Relaxed point defects in MnLiPt2 (I4/mmm)

Each is one defect in a periodic cell, named by the atoms that it adds and removes. Nearby atoms may have rearranged, and its site needn't be the most stable one. Unless it was free, the lattice is the bulk crystal's, which may come from another functional.

One Mn vacancy (Li18Mn17Pt36, net moment 4.6 μB), relaxed in r2SCAN:
71
Lattice="9.9017 1.9926 3.5606 1.9803 9.9524 3.5668 1.9803 -1.9819 10.6756" pbc="T T T"
Pt 1.978 3.972 1.786
Mn 1.969 1.986 3.559
Mn 5.968 1.987 3.553
Li 3.955 3.981 3.56
Mn 1.971 6 3.562
Mn 5.941 5.973 3.564
Li 3.881 8.039 3.571
Pt 1.985 0.014 5.336
Pt 3.965 1.983 5.331
Pt 1.975 3.993 5.332
Pt 5.951 3.986 5.32
Pt 3.953 5.969 5.334
Pt 7.923 5.953 5.332
Pt 5.932 7.972 5.322
Pt 7.955 1.987 5.356
Pt 9.901 3.953 5.356
Pt 7.925 9.945 5.352
Pt 3.919 9.951 5.361
Mn 3.97 0.005 7.12
Li 1.987 1.974 7.141
Li 5.967 1.992 7.096
Mn 3.963 3.978 7.11
Mn 7.926 3.976 7.123
Li 9.9 5.95 7.099
Li 5.943 5.971 7.109
Mn 3.953 7.97 7.114
Mn 7.923 7.962 7.107
Li 5.916 9.956 7.093
Li 9.973 10.024 7.122
Li 9.896 1.993 7.156
Pt 1.987 -0.029 8.884
Pt 5.936 0.003 8.925
Pt 3.969 2.003 8.906
Pt 7.919 2.002 8.916
Pt 5.94 3.978 8.907
Pt 9.9 3.983 8.925
Pt 3.962 5.981 8.878
Pt 7.922 5.985 8.896
Pt 5.943 7.961 8.887
Pt 9.893 7.96 8.897
Pt 7.926 9.96 8.878
Pt 11.875 9.992 8.919
Li 3.966 7.971 10.647
Li 3.89 -0.061 10.681
Li 7.947 0.007 10.71
Mn 5.939 2.002 10.696
Mn 9.909 1.993 10.69
Li 3.962 4.014 10.704
Li 7.92 3.992 10.694
Mn 5.936 5.988 10.68
Mn 9.899 5.986 10.693
Li 7.896 7.972 10.707
Li 11.875 7.989 10.663
Mn 9.892 9.958 10.683
Pt 9.943 0.012 12.442
Pt 3.962 6.011 12.447
Pt 5.907 7.976 12.447
Pt 5.938 0.018 12.451
Pt 7.93 1.991 12.481
Pt 5.94 4.01 12.471
Pt 9.91 3.994 12.469
Pt 7.912 5.977 12.483
Pt 11.887 5.97 12.471
Pt 9.898 7.98 12.472
Pt 11.877 9.949 12.467
Li 9.981 1.924 14.232
Mn 11.891 3.963 14.241
Li 9.907 5.982 14.243
Mn 7.895 7.976 14.25
Mn 11.893 7.977 14.244
Pt 11.885 5.991 16.017
